Relaxed structures: Ge3O4

A uniaxial stress strained Ge3O4 along [001]. Positive strain is tensile. The atoms and the rest of the lattice relaxed, so that the only stress is the imposed one.

Ge3O4 (P21/c), relaxed in optB88-vdW (CP2K):
{"group": "P2_1/c", "cell": {"a": 7.732, "b": 4.62, "c": 5.423, "beta": 94.35}, "sites": [["Ge", "2a", 0, 0, 0], ["Ge", "4e", 0.3146, 0.5047, 0.2072], ["O", "4e", 0.0927, 0.1954, 0.7268], ["O", "4e", 0.2264, 0.6719, 0.5093]]}

Ge3O4 (P21/c), -0.75% uniaxial strain along [001], relaxed in r2SCAN+rVV10 (our DFT code):
{"group": "P2_1/c", "cell": {"a": 7.52, "b": 4.509, "c": 5.268, "beta": 94.48}, "sites": [["Ge", "2a", 0, 0, 0], ["Ge", "4e", 0.3196, 0.5039, 0.2136], ["O", "4e", 0.0939, 0.1962, 0.726], ["O", "4e", 0.2277, 0.6778, 0.5108]]}

Ge3O4 (P21/c), -0.75% uniaxial strain along [001], relaxed in rVV10 (our DFT code):
{"group": "P2_1/c", "cell": {"a": 7.67, "b": 4.636, "c": 5.399, "beta": 94.37}, "sites": [["Ge", "2a", 0, 0, 0], ["Ge", "4e", 0.318, 0.5043, 0.208], ["O", "4e", 0.0934, 0.1954, 0.7258], ["O", "4e", 0.2295, 0.6713, 0.511]]}

Ge3O4 (P21/c), +0.75% uniaxial strain along [001], relaxed in r2SCAN+rVV10 (our DFT code):
{"group": "P2_1/c", "cell": {"a": 7.483, "b": 4.472, "c": 5.347, "beta": 93.93}, "sites": [["Ge", "2a", 0, 0, 0], ["Ge", "4e", 0.3207, 0.5041, 0.2128], ["O", "4e", 0.0954, 0.2002, 0.729], ["O", "4e", 0.2274, 0.6819, 0.506]]}

Ge3O4 (P21/c), +0.75% uniaxial strain along [001], relaxed in rVV10 (our DFT code):
{"group": "P2_1/c", "cell": {"a": 7.643, "b": 4.6, "c": 5.48, "beta": 93.93}, "sites": [["Ge", "2a", 0, 0, 0], ["Ge", "4e", 0.3189, 0.5045, 0.208], ["O", "4e", 0.0951, 0.1996, 0.7292], ["O", "4e", 0.2289, 0.6754, 0.5067]]}

Ge3O4 (P21/c), +1.5% uniaxial strain along [001], relaxed in r2SCAN+rVV10 (our DFT code) (doubtful):
{"group": "P2_1/c", "cell": {"a": 7.466, "b": 4.456, "c": 5.387, "beta": 93.71}, "sites": [["Ge", "2a", 0, 0, 0], ["Ge", "4e", 0.3212, 0.5044, 0.2125], ["O", "4e", 0.096, 0.2017, 0.7302], ["O", "4e", 0.2274, 0.6834, 0.5042]]}

Ge3O4 (P21/c), +1.5% uniaxial strain along [001], relaxed in rVV10 (our DFT code):
{"group": "P2_1/c", "cell": {"a": 7.632, "b": 4.582, "c": 5.521, "beta": 93.73}, "sites": [["Ge", "2a", 0, 0, 0], ["Ge", "4e", 0.3191, 0.5047, 0.2081], ["O", "4e", 0.0957, 0.2013, 0.7307], ["O", "4e", 0.2286, 0.6771, 0.5049]]}

Ge3O4 (P21/c), +1.5% uniaxial strain along [001], relaxed in optB88-vdW (CP2K):
{"group": "P2_1/c", "cell": {"a": 7.719, "b": 4.587, "c": 5.502, "beta": 94.09}, "sites": [["Ge", "2a", 0, 0, 0], ["Ge", "4e", 0.3148, 0.505, 0.2086], ["O", "4e", 0.0937, 0.1982, 0.7297], ["O", "4e", 0.2258, 0.6745, 0.5074]]}

Ge3O4 (P21/c), +1.5% uniaxial strain along [001], other dimensions held, relaxed in r2SCAN+rVV10 (our DFT code):
{"group": "P2_1/c", "cell": {"a": 7.502, "b": 4.49, "c": 5.389, "beta": 94.26}, "sites": [["Ge", "2a", 0, 0, 0], ["Ge", "4e", 0.3189, 0.5054, 0.2151], ["O", "4e", 0.0951, 0.2005, 0.7308], ["O", "4e", 0.2261, 0.6818, 0.5073]]}

Ge3O4 (P21/c), +1.5% uniaxial strain along [001], other dimensions held, relaxed in rVV10 (our DFT code):
{"group": "P2_1/c", "cell": {"a": 7.658, "b": 4.616, "c": 5.523, "beta": 94.21}, "sites": [["Ge", "2a", 0, 0, 0], ["Ge", "4e", 0.3173, 0.5057, 0.2103], ["O", "4e", 0.0951, 0.2002, 0.7313], ["O", "4e", 0.2276, 0.6758, 0.5076]]}
